Relaxed structures from a DFT study of these cases:
- the reaction Hf(OtBu)4 → Hf(OtBu)3* + OtBu* (Hf(OtBu)4 = tetrakis(tert-butoxo)hafnium) on amorphous WO3 with 4.1 OH per nm² (a model of tungsten's native oxide)
- the reaction O-H* + Hf(OtBu)4 → O-Hf(OtBu)3* + tBuOH (Hf(OtBu)4 = tetrakis(tert-butoxo)hafnium) on amorphous WO3 with 4.1 OH per nm² (a model of tungsten's native oxide)
- tetrakis(tert-butoxo)hafnium adsorbed on amorphous WO3 with 4.1 OH per nm² (a model of tungsten's native oxide)

They can include metastable forms and reference structures, such as a clean host or a free molecule. Learned potentials proposed many of the starting structures, and made any amorphous part.

A slab (C16H42HfO79W24), relaxed in r2SCAN+rVV10 with the first 41 atoms held:
162
Lattice="13 0 0 -6.5 11.2583 0 0 0 35" pbc="T T F"
O 9.265 6.312 6
O 4.03 7.802 6.834
O 5.082 1.396 6.901
O 6.802 7.093 6.996
W 8.525 6.497 7.505
O 9.619 2.319 7.848
W 5.19 7.299 7.954
O -4.59 11.031 8.09
O 8.461 4.839 8.161
O -3.351 7.589 8.39
W 5.209 1.922 8.495
O -0.436 8.037 8.542
O 4.078 3.421 8.591
O 6.772 2.964 8.651
O 0 2.267 8.779
O 4.562 5.848 8.786
O 1.914 5.646 9.039
W 8.707 3.062 9.056
O 5.324 8.605 9.173
O 6.236 0.538 9.312
O -2.498 9.728 9.434
O 3.776 1.086 9.534
O 7.17 6.813 9.628
W -1.751 8.041 9.59
W 3.144 4.679 9.686
W -3.952 10.958 9.659
O -5.116 9.355 10.006
O -2.032 6.262 10.066
O 8.383 1.628 10.191
O 9.856 3.882 10.182
O 2.038 3.284 10.321
W 0.402 2.379 10.408
O 1.269 0.734 10.642
O -0.513 4.042 10.75
W 6.707 8.163 10.662
W 7.045 0.512 11.014
O 11.819 1.503 11.228
O 2.555 7.682 11.188
O 1.342 10.29 11.179
O 3.686 5.254 11.292
O -0.996 8.367 11.286
O 5.689 9.834 11.313
W -1.929 4.937 11.452
O 5.277 7.296 11.645
O 5.371 0.176 11.736
O -3.502 10.395 11.766
O 9.249 5.742 12.025
O 7.756 7.886 12.197
W 5.129 11.235 12.223
O -1 6.11 12.443
W 3.578 7.037 12.367
O 7.235 1.664 12.511
O 3.242 1.684 12.639
O 3.477 10.955 12.719
O 10.627 3.738 12.77
W 3.882 0.139 12.941
O 0.637 2.845 12.853
W -0.71 8.154 13.181
W 8.741 6.798 13.367
O 1.004 8.683 13.352
O 2.368 6.009 13.469
O -2.706 7.665 13.467
O 3.582 8.442 13.582
O -1.389 9.685 13.651
O 6.135 11.208 13.665
O 7.242 5.851 14.018
O 4.65 5.823 14.092
O 5.308 0.902 14.227
W 6.799 1.88 14.333
O 8.616 2.869 14.322
O 7.943 0.006 14.429
O 6.066 3.46 14.397
W 2.409 9.775 14.444
W 0.713 3.266 14.536
O -3.74 10.875 14.492
O 10.952 1.757 14.634
O 9.652 5.428 14.639
O 2.596 3.513 14.722
W 10.143 3.692 14.692
O -0.915 4.073 14.787
O -0.527 7.191 14.845
O 8.181 8.197 14.847
W 3.086 5.315 15.109
H -1.354 6.832 15.203
O 3.974 10.465 15.338
H 0.481 5.814 15.403
O 0.435 1.784 15.483
O 1.103 5.06 15.543
W 6.098 5.461 15.454
W -4.672 9.798 15.613
W 11.766 0.507 15.652
O 1.813 9.018 15.865
O 6.715 10.49 16.101
O 7.11 1.786 16.226
O 4.445 4.694 16.201
O 2.885 6.765 16.198
O 6.113 6.962 16.237
H 2.289 7.562 16.23
O 10.134 3.462 16.534
H 7.539 1.031 16.641
O 7.187 4.517 16.619
H 2.759 1.275 16.687
H 4.19 2.31 16.659
H 7.293 3.542 16.661
H 4.381 0.549 16.758
H -2.638 7.347 16.753
O -3.731 9.593 17.024
C 3.772 1.395 17.083
H 10.546 2.746 17.058
H -1.733 5.837 17.099
O 11.343 1.089 17.206
H -0.665 8.749 17.396
C -2.374 6.617 17.523
H 5.19 8.667 17.631
H 0.306 7.313 17.769
H -3.296 6.139 17.86
C -0.41 8.031 18.179
C 3.725 1.461 18.605
C 4.979 9.065 18.623
H 4.865 10.149 18.56
H 1.784 2.401 18.667
H 3.142 3.551 18.688
H 6.548 6.793 18.726
C -1.668 7.324 18.681
H 5.561 2.611 18.788
H 5.777 0.848 18.869
H 0.07 8.565 19.001
H 4.035 8.638 18.972
O 3.23 0.24 19.096
C 2.791 2.583 19.053
O 7.321 9.274 19.078
C 5.131 1.679 19.163
O -2.535 8.284 19.224
H -0.645 5.541 19.392
Hf -3.823 9.694 19.533
C 6.111 8.724 19.589
C 6.291 7.211 19.701
C -1.316 6.316 19.772
H 2.738 2.618 20.142
H -2.224 5.84 20.146
H 5.378 6.73 20.059
H 5.101 1.722 20.252
H 7.098 6.984 20.402
H -0.826 6.824 20.604
H 5.73 10.415 20.877
C 5.822 9.329 20.96
H 4.889 8.933 21.368
O -3.863 9.725 21.454
H 6.633 9.106 21.653
H -1.294 9.449 22.023
H 4.177 0.486 22.166
H -2.195 8.04 22.6
C -3.286 9.898 22.732
C -1.989 9.095 22.789
C 3.49 0.127 22.934
H 2.56 0.693 22.855
H -4.501 8.336 23.594
H -5.208 9.956 23.715
H -1.51 9.19 23.765
C -4.277 9.389 23.773
H 3.933 0.316 23.915
H -3.871 9.492 24.781

A slab (C16H42HfO79W24), relaxed in r2SCAN+rVV10 with the first 41 atoms held:
162
Lattice="13 0 0 -6.5 11.2583 0 0 0 35" pbc="T T F"
O 9.265 6.312 6
O 4.03 7.802 6.834
O 5.082 1.396 6.901
O 6.802 7.093 6.996
W 8.525 6.497 7.505
O 9.619 2.319 7.848
W 5.19 7.299 7.954
O -4.59 11.031 8.09
O 8.461 4.839 8.161
O -3.351 7.589 8.39
W 5.209 1.922 8.495
O -0.436 8.037 8.542
O 4.078 3.421 8.591
O 6.772 2.964 8.651
O 0 2.267 8.779
O 4.562 5.848 8.786
O 1.914 5.646 9.039
W 8.707 3.062 9.056
O 5.324 8.605 9.173
O 6.236 0.538 9.312
O -2.498 9.728 9.434
O 3.776 1.086 9.534
O 7.17 6.813 9.628
W -1.751 8.041 9.59
W 3.144 4.679 9.686
W -3.952 10.958 9.659
O -5.116 9.355 10.006
O -2.032 6.262 10.066
O 8.383 1.628 10.191
O 9.856 3.882 10.182
O 2.038 3.284 10.321
W 0.402 2.379 10.408
O 1.269 0.734 10.642
O -0.513 4.042 10.75
W 6.707 8.163 10.662
W 7.045 0.512 11.014
O 11.819 1.503 11.228
O 2.555 7.682 11.188
O 1.342 10.29 11.179
O 3.686 5.254 11.292
O -0.996 8.367 11.286
O 5.68 9.831 11.301
W -1.926 4.952 11.445
O 5.279 7.301 11.645
O 5.398 0.194 11.794
O -3.46 10.343 11.8
O 9.297 5.742 12.047
O 7.789 7.864 12.151
W 5.133 11.235 12.209
O -0.951 6.11 12.413
W 3.581 7.051 12.378
O 7.317 1.703 12.5
O 3.477 10.983 12.721
O 0.578 2.728 12.794
O 10.692 3.746 12.796
O 3.16 1.526 12.857
W 3.883 0.002 13.061
W -0.623 8.146 13.157
O 1.095 8.776 13.301
W 8.806 6.874 13.367
O -2.628 7.708 13.367
O 2.318 6.109 13.528
O 3.641 8.482 13.557
O 6.149 11.214 13.642
O -1.253 9.673 13.712
O 7.298 5.915 14.034
O 4.626 5.852 14.055
O 5.384 0.946 14.233
W 6.849 1.936 14.29
O 6.117 3.519 14.326
O 8.716 2.945 14.367
O 2.591 3.614 14.355
W 2.426 9.814 14.39
O 8.003 0.073 14.452
W 0.764 3.202 14.459
O 9.745 5.496 14.649
O 11.078 1.835 14.676
W 10.238 3.766 14.688
O -0.735 4.228 14.725
H -0.687 6.196 14.721
O -0.422 7.135 14.734
O -4.75 8.317 14.667
O -3.548 10.645 14.661
W 3.05 5.315 15.102
O 4.037 10.511 15.31
O 0.573 1.73 15.434
W 6.085 5.53 15.383
W 11.857 0.498 15.61
H 3.51 1.339 15.792
O 1.869 9.057 15.834
H -1.234 10.51 15.834
W -4.572 9.629 15.909
O 1.362 4.604 16.019
O 4.423 4.679 16.126
H 2.242 7.614 16.134
O 6.836 10.455 16.06
O 7.209 1.93 16.205
O 2.751 6.752 16.185
O 6.006 7.015 16.195
H 7.921 1.37 16.531
O 10.344 3.565 16.548
H 0.757 5.204 16.474
H 7.244 3.601 16.583
O 7.131 4.584 16.587
C 3.739 1.428 16.847
C -1.137 10.679 16.901
H 4.553 2.147 16.956
H 10.76 2.828 17.032
H 6.25 0.025 17.076
O 11.51 1.036 17.205
O -4.652 8.33 17.174
H -0.769 6.815 17.298
H 2.863 1.828 17.365
H -1.006 9.723 17.406
O -3.462 10.395 17.356
C 4.145 0.111 17.487
H -1.868 5.836 18.29
C -0.903 6.348 18.279
H 0.647 8.592 18.316
H -0.12 5.6 18.442
H 8.603 4.741 18.568
H 6.399 6.047 18.61
C 4.37 0.356 18.975
Hf -3.81 8.655 19.014
H 5.16 1.103 19.071
O -1.895 8.35 19.138
H 0.268 0.623 19.234
C 0.486 8.166 19.308
C -0.844 7.42 19.371
H 3.469 0.735 19.452
H 1.316 7.49 19.526
H -1.801 10.711 19.489
C 8.555 4.677 19.655
C 6.394 5.958 19.696
O 8.505 7.058 19.778
H 8.034 3.756 19.928
H 5.838 5.059 19.971
H 0.497 8.975 20.04
H 5.786 9.677 19.989
H 9.571 4.624 20.051
H 5.88 6.826 20.113
O -4.59 10.028 20.107
H 1.517 1.413 20.215
C 7.825 5.893 20.218
C 0.63 0.778 20.252
C -1.043 6.797 20.749
H -0.144 1.306 20.814
H -2.016 6.306 20.798
C -5.547 10.697 20.909
H -0.265 6.062 20.963
C 6.198 9.833 20.988
H 6.442 8.861 21.419
H -1.009 7.573 21.516
H 5.433 10.308 21.607
C 7.85 5.88 21.743
H 7.339 4.996 22.128
H 8.879 5.871 22.107
H 7.352 6.767 22.138
H 2.48 0.224 22.216
C -4.94 10.901 22.293
H -4.702 9.935 22.744
H 0.867 0.172 22.95

A slab (C16H42HfO79W24), relaxed in r2SCAN+rVV10 with the first 41 atoms held:
162
Lattice="13 0 0 -6.5 11.2583 0 0 0 35" pbc="T T F"
O 9.265 6.312 6
O 4.03 7.802 6.834
O 5.082 1.396 6.901
O 6.802 7.093 6.996
W 8.525 6.497 7.505
O 9.619 2.319 7.848
W 5.19 7.299 7.954
O -4.59 11.031 8.09
O 8.461 4.839 8.161
O -3.351 7.589 8.39
W 5.209 1.922 8.495
O -0.436 8.037 8.542
O 4.078 3.421 8.591
O 6.772 2.964 8.651
O 0 2.267 8.779
O 4.562 5.848 8.786
O 1.914 5.646 9.039
W 8.707 3.062 9.056
O 5.324 8.605 9.173
O 6.236 0.538 9.312
O -2.498 9.728 9.434
O 3.776 1.086 9.534
O 7.17 6.813 9.628
W -1.751 8.041 9.59
W 3.144 4.679 9.686
W -3.952 10.958 9.659
O -5.116 9.355 10.006
O -2.032 6.262 10.066
O 8.383 1.628 10.191
O 9.856 3.882 10.182
O 2.038 3.284 10.321
W 0.402 2.379 10.408
O 1.269 0.734 10.642
O -0.513 4.042 10.75
W 6.707 8.163 10.662
W 7.045 0.512 11.014
O 11.819 1.503 11.228
O 2.555 7.682 11.188
O 1.342 10.29 11.179
O 3.686 5.254 11.292
O -0.996 8.367 11.286
O 5.678 9.849 11.316
W -1.935 4.92 11.459
O 5.246 7.314 11.639
O 5.386 0.146 11.755
O -3.496 10.382 11.783
O 9.208 5.709 11.981
O 7.716 7.846 12.187
W 5.116 11.244 12.221
O -1.007 6.116 12.441
W 3.572 7.046 12.377
O 7.221 1.689 12.501
O 3.248 1.669 12.616
O 3.458 10.984 12.704
O 0.565 2.735 12.818
O 10.659 3.739 12.755
W 3.888 0.132 12.949
W -0.742 8.152 13.168
O -2.732 7.706 13.312
O 1.007 8.771 13.321
W 8.77 6.752 13.351
O 2.299 6.086 13.531
O 3.588 8.48 13.569
O -1.385 9.673 13.723
O 6.111 11.192 13.689
O 7.214 5.871 14.032
O 4.6 5.869 14.097
O 5.307 0.93 14.233
W 6.791 1.923 14.32
O 8.621 2.889 14.337
O 7.943 0.057 14.426
O 6.05 3.498 14.381
O 2.557 3.589 14.419
W 2.323 9.775 14.364
W 0.705 3.204 14.491
O -3.713 10.9 14.523
O 11.014 1.803 14.647
O 9.672 5.477 14.586
H -0.788 6.197 14.703
O -0.553 7.143 14.75
W 10.148 3.693 14.762
O -0.822 4.185 14.76
O 8.208 8.188 14.802
W 3.014 5.311 15.106
O 3.96 10.524 15.327
O 0.511 1.72 15.434
W 6.054 5.515 15.432
W 11.785 0.467 15.591
W -4.652 9.77 15.592
O 1.818 9.063 15.845
O 1.29 4.633 16.007
H 2.198 7.603 16.138
O 6.709 10.431 16.084
O 7.082 1.828 16.228
O 4.385 4.697 16.162
O 2.706 6.745 16.202
O 6.049 6.999 16.256
H 0.677 5.254 16.419
O 10.144 3.538 16.493
H 7.649 1.136 16.584
H 7.218 3.576 16.626
O 7.112 4.553 16.623
H 3.022 2.448 16.823
H 3.364 0.712 16.946
O -3.755 9.511 17.015
O 11.54 1.043 17.234
H -1.155 5.762 17.212
C 3.455 1.672 17.453
H 4.942 9.29 17.528
H 4.519 1.886 17.57
H -1.93 3.419 17.735
H -2.839 5.619 17.717
C -1.824 5.792 18.075
O -1.314 3.439 18.528
H -1.777 6.797 18.496
H 4.143 8.099 18.538
C 4.421 9.153 18.474
H 3.509 9.754 18.471
O 1.352 1.502 18.582
H 7.179 9.138 18.645
C 2.76 1.64 18.807
H 2.683 3.794 18.936
H 0.694 5.173 18.873
C -1.412 4.79 19.144
H -3.494 10.776 19.103
Hf -0.457 1.482 19.169
H 6.532 7.755 19.537
C 3.225 0.446 19.631
C 2.996 2.948 19.551
C 6.661 8.839 19.557
C 5.313 9.544 19.648
O 5.547 10.946 19.61
C -0.035 5.125 19.685
H 4.302 0.501 19.806
H 4.056 3.07 19.783
H 9.567 4.447 19.806
C -2.465 4.715 20.235
H -0.064 6.099 20.175
H 0.291 4.378 20.406
H 7.288 9.105 20.411
H 2.428 2.961 20.485
H 2.716 0.432 20.597
H -2.567 5.686 20.724
O -0.405 2.181 20.973
H -2.183 3.972 20.979
H 4.434 8.143 21.043
C 4.618 9.217 20.966
H 3.659 9.735 21.028
H 5.235 9.522 21.813
H -6.123 11.228 22.141
H 10.897 0.577 22.196
C -0.449 1.949 22.375
H 1.581 1.224 22.482
H 10.411 2.256 22.491
C 0.576 0.873 22.72
C 11.144 1.487 22.744
H 0.891 3.594 22.787
H -0.824 4.033 22.841
C -0.102 3.253 23.087
H 0.54 0.625 23.783
H 11.068 1.282 23.814
H -0.105 3.112 24.17

A slab (C16H42HfO79W24), relaxed in r2SCAN+rVV10 with the first 41 atoms held:
162
Lattice="13 0 0 -6.5 11.2583 0 0 0 35" pbc="T T F"
O 9.265 6.312 6
O 4.03 7.802 6.834
O 5.082 1.396 6.901
O 6.802 7.093 6.996
W 8.525 6.497 7.505
O 9.619 2.319 7.848
W 5.19 7.299 7.954
O -4.59 11.031 8.09
O 8.461 4.839 8.161
O -3.351 7.589 8.39
W 5.209 1.922 8.495
O -0.436 8.037 8.542
O 4.078 3.421 8.591
O 6.772 2.964 8.651
O 0 2.267 8.779
O 4.562 5.848 8.786
O 1.914 5.646 9.039
W 8.707 3.062 9.056
O 5.324 8.605 9.173
O 6.236 0.538 9.312
O -2.498 9.728 9.434
O 3.776 1.086 9.534
O 7.17 6.813 9.628
W -1.751 8.041 9.59
W 3.144 4.679 9.686
W -3.952 10.958 9.659
O -5.116 9.355 10.006
O -2.032 6.262 10.066
O 8.383 1.628 10.191
O 9.856 3.882 10.182
O 2.038 3.284 10.321
W 0.402 2.379 10.408
O 1.269 0.734 10.642
O -0.513 4.042 10.75
W 6.707 8.163 10.662
W 7.045 0.512 11.014
O 11.819 1.503 11.228
O 2.555 7.682 11.188
O 1.342 10.29 11.179
O 3.686 5.254 11.292
O -0.996 8.367 11.286
O 5.684 9.843 11.301
W -1.929 4.937 11.442
O 5.269 7.31 11.641
O 5.391 0.143 11.76
O -3.491 10.376 11.781
O 9.236 5.713 12.018
O 7.753 7.877 12.192
W 5.138 11.239 12.223
O -0.997 6.106 12.425
W 3.572 7.047 12.382
O 7.229 1.694 12.498
O 3.252 1.661 12.606
O 3.477 10.982 12.714
O 0.561 2.736 12.827
O 10.647 3.726 12.766
W 3.888 0.127 12.951
W -0.697 8.172 13.173
O 1.023 8.804 13.297
W 8.762 6.799 13.352
O -2.705 7.685 13.36
O 2.299 6.105 13.516
O 3.601 8.481 13.557
O -1.379 9.672 13.739
O 6.154 11.182 13.661
O 7.24 5.884 14.031
O 4.606 5.853 14.07
O 5.308 0.932 14.234
W 6.797 1.909 14.319
O 8.653 2.887 14.344
O 7.959 0.078 14.421
O 6.081 3.496 14.378
O 2.562 3.598 14.368
W 2.381 9.814 14.369
W 0.715 3.22 14.498
O -3.715 10.907 14.523
O 11.052 1.808 14.618
O 9.682 5.438 14.617
W 10.186 3.703 14.672
O -0.816 4.21 14.724
H -0.66 6.183 14.722
O -0.477 7.142 14.721
O 8.23 8.195 14.838
W 3.001 5.307 15.103
O 3.985 10.511 15.306
W 6.042 5.522 15.412
O 0.513 1.748 15.472
W 11.794 0.489 15.631
W -4.643 9.792 15.617
O 1.838 9.08 15.821
O 1.282 4.693 15.937
O 4.383 4.698 16.146
O 6.726 10.465 16.12
O 7.104 1.832 16.222
O 2.753 6.766 16.179
O 6.026 7.011 16.225
H 2.178 7.573 16.179
H 2.924 1.735 16.416
O 10.251 3.48 16.514
H 7.622 1.112 16.598
H 7.201 3.594 16.639
O 7.093 4.569 16.617
H 0.751 5.153 16.675
H -1.86 6.246 16.746
H 4.475 2.4 16.942
H -0.007 7.922 16.899
H 10.666 2.749 17.015
O -3.727 9.57 17.033
H 4.106 0.688 17.22
O 11.388 1.078 17.193
C 3.684 1.696 17.198
C -1.98 6.319 17.827
H -2.69 7.124 18.028
H 3.986 7.813 18.005
C -0.075 7.934 17.984
H 1.154 1.164 18.128
H -2.396 5.38 18.191
O 0.289 5.554 18.161
H -0.726 8.764 18.267
H 0.919 8.107 18.403
C 3.075 2.05 18.548
O 2.546 3.376 18.47
H 5.09 5.578 18.536
C -0.646 6.62 18.489
C 1.93 1.106 18.895
H 2.28 0.074 18.955
C 4.1 8.122 19.043
H 5.018 8.709 19.125
H 3.257 8.759 19.321
H 4.948 2.732 19.373
Hf 1.689 4.81 19.407
C 5.284 5.964 19.538
H 6.247 6.479 19.526
C 4.15 2.033 19.63
H 4.579 1.035 19.735
O 2.928 6.197 19.845
H 1.485 1.387 19.852
C -0.811 6.663 20.005
C 4.161 6.904 19.958
H 5.348 5.12 20.228
H -1.518 7.446 20.285
H -1.184 5.71 20.383
H 0.14 6.897 20.5
H 3.722 2.328 20.593
O 0.973 4.086 21.032
C 4.32 7.329 21.413
H 5.251 7.882 21.551
H 3.488 7.969 21.712
H 0.122 1.829 22.08
H 4.337 6.453 22.064
H 1.881 1.922 22.267
C 0.87 3.826 22.424
H -1.287 3.921 22.367
C 0.93 2.316 22.629
H 2.983 4.13 22.755
H -0.506 5.458 22.776
C -0.463 4.377 22.918
H 2.001 5.591 22.944
C 2.032 4.516 23.13
H 0.833 2.065 23.687
H -0.597 4.164 23.98
H 1.991 4.346 24.208

A slab (C16H42HfO79W24), relaxed in r2SCAN+rVV10 with the first 41 atoms held:
162
Lattice="13 0 0 -6.5 11.2583 0 0 0 35" pbc="T T F"
O 9.265 6.312 6
O 4.03 7.802 6.834
O 5.082 1.396 6.901
O 6.802 7.093 6.996
W 8.525 6.497 7.505
O 9.619 2.319 7.848
W 5.19 7.299 7.954
O -4.59 11.031 8.09
O 8.461 4.839 8.161
O -3.351 7.589 8.39
W 5.209 1.922 8.495
O -0.436 8.037 8.542
O 4.078 3.421 8.591
O 6.772 2.964 8.651
O 0 2.267 8.779
O 4.562 5.848 8.786
O 1.914 5.646 9.039
W 8.707 3.062 9.056
O 5.324 8.605 9.173
O 6.236 0.538 9.312
O -2.498 9.728 9.434
O 3.776 1.086 9.534
O 7.17 6.813 9.628
W -1.751 8.041 9.59
W 3.144 4.679 9.686
W -3.952 10.958 9.659
O -5.116 9.355 10.006
O -2.032 6.262 10.066
O 8.383 1.628 10.191
O 9.856 3.882 10.182
O 2.038 3.284 10.321
W 0.402 2.379 10.408
O 1.269 0.734 10.642
O -0.513 4.042 10.75
W 6.707 8.163 10.662
W 7.045 0.512 11.014
O 11.819 1.503 11.228
O 2.555 7.682 11.188
O 1.342 10.29 11.179
O 3.686 5.254 11.292
O -0.996 8.367 11.286
O 5.692 9.843 11.341
W -1.936 4.916 11.473
O 5.259 7.301 11.641
O 5.368 0.177 11.735
O -3.51 10.406 11.781
O 9.217 5.725 11.998
O 7.726 7.853 12.186
W 5.117 11.245 12.231
W 3.577 7.035 12.364
O 7.218 1.667 12.509
O -1.008 6.119 12.453
O 3.246 1.696 12.654
O 3.466 10.964 12.714
O 10.645 3.749 12.766
W 3.887 0.148 12.948
O 0.615 2.866 12.887
W -0.742 8.139 13.166
W 8.749 6.757 13.364
O -2.73 7.69 13.397
O 0.992 8.663 13.39
O 2.363 6.005 13.476
O 3.573 8.447 13.586
O -1.388 9.684 13.641
O 6.096 11.237 13.708
O 7.218 5.845 14.028
O 4.634 5.842 14.111
O 5.314 0.901 14.238
W 6.793 1.906 14.328
O 8.584 2.889 14.288
O 7.946 0.001 14.429
O 6.029 3.468 14.404
W 2.363 9.744 14.436
O -3.709 10.895 14.524
W 0.68 3.277 14.568
O 9.656 5.486 14.631
O 10.9 1.752 14.707
O 2.567 3.514 14.78
W 10.092 3.692 14.807
O -0.618 7.16 14.843
O 8.154 8.2 14.788
O -0.962 4.05 14.854
H -1.425 6.65 15.022
W 3.068 5.319 15.115
H 0.454 5.856 15.344
O 3.97 10.46 15.358
O 0.415 1.779 15.493
O 1.067 5.098 15.521
W 6.085 5.477 15.466
W 11.761 0.48 15.63
W -4.66 9.773 15.59
O 1.806 9.024 15.892
O 6.723 10.47 16.099
O 7.114 1.796 16.227
O 4.429 4.699 16.207
O 2.868 6.751 16.245
H 2.275 7.547 16.223
O 6.103 6.967 16.275
O 9.967 3.505 16.53
H 7.67 1.093 16.579
H 7.295 3.546 16.633
O 7.173 4.521 16.627
O -3.747 9.483 16.996
H -0.997 5.569 17.145
H 2.986 0.859 17.164
O 11.46 1.016 17.273
H 2.933 2.609 17.43
H -2.718 5.704 17.578
H 5.139 9.243 17.665
H 10.864 3.419 17.781
C 3.214 1.653 17.876
H 4.293 1.659 18.04
C -1.697 5.774 17.957
H 3.041 10.532 18.054
H -1.532 6.795 18.303
O -1.529 3.422 18.583
H 4.603 7.866 18.617
C 5.094 8.839 18.675
O 1.066 1.466 18.887
H 0.684 4.87 18.851
H 2.359 9.169 18.945
H 6.116 8.692 19.03
C 2.95 10.082 19.045
C -1.451 4.814 19.11
H -3.989 10.538 19.117
C 2.463 1.437 19.184
Hf -0.786 1.497 19.32
C 4.337 9.776 19.607
H 2.57 3.534 19.71
H 9.491 4.788 19.749
C -0.047 4.991 19.654
H 2.417 10.772 19.704
O 5.053 10.999 19.719
C 2.784 0.082 19.801
H 3.851 0.002 20.018
H 0.059 5.997 20.064
C 2.772 2.563 20.164
C -2.519 4.954 20.179
H 0.162 4.271 20.444
H 3.824 2.534 20.457
H -2.495 5.961 20.599
H -4.271 11.215 20.734
H -2.348 4.233 20.977
H 3.678 8.224 20.964
C 4.229 9.165 21
O -0.836 2.192 21.122
H 2.156 2.462 21.061
H 5.225 8.966 21.401
H 3.71 9.844 21.679
H 10.179 0.879 22.243
H 6.013 11.156 22.36
C -0.994 1.988 22.519
H 9.933 2.613 22.51
H 0.892 0.954 22.715
C 10.527 1.746 22.807
C -0.165 0.773 22.925
H -1.079 4.111 22.942
H 0.551 3.421 22.996
C -0.497 3.237 23.24
H 10.36 1.562 23.87
H -0.273 0.564 23.991
H -0.584 3.119 24.322

A slab (C16H42HfO79W24), relaxed in r2SCAN+rVV10 with the first 41 atoms held:
162
Lattice="13 0 0 -6.5 11.2583 0 0 0 35" pbc="T T F"
O 9.265 6.312 6
O 4.03 7.802 6.834
O 5.082 1.396 6.901
O 6.802 7.093 6.996
W 8.525 6.497 7.505
O 9.619 2.319 7.848
W 5.19 7.299 7.954
O -4.59 11.031 8.09
O 8.461 4.839 8.161
O -3.351 7.589 8.39
W 5.209 1.922 8.495
O -0.436 8.037 8.542
O 4.078 3.421 8.591
O 6.772 2.964 8.651
O 0 2.267 8.779
O 4.562 5.848 8.786
O 1.914 5.646 9.039
W 8.707 3.062 9.056
O 5.324 8.605 9.173
O 6.236 0.538 9.312
O -2.498 9.728 9.434
O 3.776 1.086 9.534
O 7.17 6.813 9.628
W -1.751 8.041 9.59
W 3.144 4.679 9.686
W -3.952 10.958 9.659
O -5.116 9.355 10.006
O -2.032 6.262 10.066
O 8.383 1.628 10.191
O 9.856 3.882 10.182
O 2.038 3.284 10.321
W 0.402 2.379 10.408
O 1.269 0.734 10.642
O -0.513 4.042 10.75
W 6.707 8.163 10.662
W 7.045 0.512 11.014
O 11.819 1.503 11.228
O 2.555 7.682 11.188
O 1.342 10.29 11.179
O 3.686 5.254 11.292
O -0.996 8.367 11.286
O 5.685 9.842 11.301
W -1.93 4.936 11.442
O 5.269 7.31 11.641
O 5.39 0.143 11.758
O -3.491 10.374 11.779
O 9.236 5.713 12.017
O 7.751 7.877 12.193
W 5.139 11.239 12.223
O -0.999 6.106 12.426
W 3.572 7.047 12.382
O 7.229 1.692 12.499
O 3.25 1.658 12.61
O 3.478 10.982 12.711
O 0.565 2.742 12.828
O 10.645 3.725 12.765
W 3.888 0.123 12.951
W -0.698 8.17 13.172
O 1.022 8.8 13.3
W 8.761 6.798 13.352
O -2.706 7.684 13.36
O 2.301 6.101 13.516
O 3.599 8.48 13.559
O -1.38 9.671 13.737
O 6.153 11.183 13.663
O 7.24 5.88 14.029
O 4.608 5.853 14.071
O 5.308 0.929 14.233
W 6.796 1.907 14.32
O 8.649 2.886 14.344
O 7.96 0.076 14.424
O 6.077 3.493 14.379
O 2.566 3.593 14.382
W 2.38 9.811 14.376
W 0.714 3.222 14.5
O -3.716 10.897 14.52
O 11.044 1.804 14.62
O 9.68 5.436 14.617
W 10.182 3.701 14.671
O -0.823 4.205 14.724
H -0.668 6.182 14.722
O -0.481 7.14 14.722
O 8.228 8.19 14.841
W 3.005 5.307 15.103
O 3.984 10.506 15.309
W 6.045 5.52 15.412
O 0.506 1.751 15.472
W 11.792 0.488 15.632
W -4.644 9.788 15.619
O 1.832 9.078 15.826
O 1.271 4.709 15.92
O 4.387 4.701 16.149
O 6.727 10.466 16.121
O 7.099 1.832 16.224
O 2.759 6.764 16.185
O 6.032 7.01 16.225
H 2.175 7.563 16.191
H 2.805 1.62 16.42
O 10.245 3.478 16.514
H 7.618 1.113 16.601
H 7.199 3.591 16.64
O 7.095 4.566 16.617
H 4.366 2.387 16.736
H 0.732 5.171 16.651
H -1.89 6.243 16.751
H -0.043 7.931 16.892
H 10.661 2.747 17.016
O -3.729 9.567 17.035
C 3.644 1.665 17.116
H 4.118 0.682 17.152
O 11.387 1.075 17.195
C -1.998 6.309 17.834
H -2.713 7.107 18.047
C -0.106 7.939 17.978
H 4.106 7.87 17.969
O 0.28 5.561 18.138
H -2.402 5.364 18.198
H 1.253 1.078 18.327
H -0.763 8.762 18.267
O 2.556 3.369 18.4
H 0.889 8.121 18.392
C 3.158 2.076 18.498
C -0.66 6.617 18.483
H 5.256 5.696 18.597
C 2.104 1.103 19.012
C 4.122 8.187 19.012
H 2.511 0.093 19.092
H 5.065 2.897 19.081
H 3.235 8.792 19.212
H 5.007 8.808 19.167
Hf 1.724 4.822 19.334
C 4.338 2.176 19.46
H 4.832 1.208 19.568
C 5.34 6.077 19.616
O 2.961 6.222 19.723
H 6.28 6.626 19.699
C 4.151 6.973 19.935
H 1.742 1.42 19.993
C -0.805 6.655 20
H 5.369 5.228 20.303
H -1.52 7.427 20.291
H 4 2.503 20.446
H -1.158 5.695 20.381
H 0.149 6.9 20.482
O 1.055 4.125 20.984
C 4.167 7.405 21.397
H 3.292 8.018 21.619
H 5.064 7.986 21.619
H -0.237 2.053 21.956
H 4.153 6.528 22.049
H -1.234 3.505 22.129
H 2.256 2.182 22.316
C 0.884 3.852 22.365
C -0.358 2.981 22.516
H 3.012 3.736 22.714
H -0.176 5.697 22.755
C 2.125 3.117 22.864
H 1.584 5.815 22.928
C 0.716 5.176 23.104
H -0.536 2.736 23.565
H 2.039 2.886 23.927
H 0.62 5.01 24.179
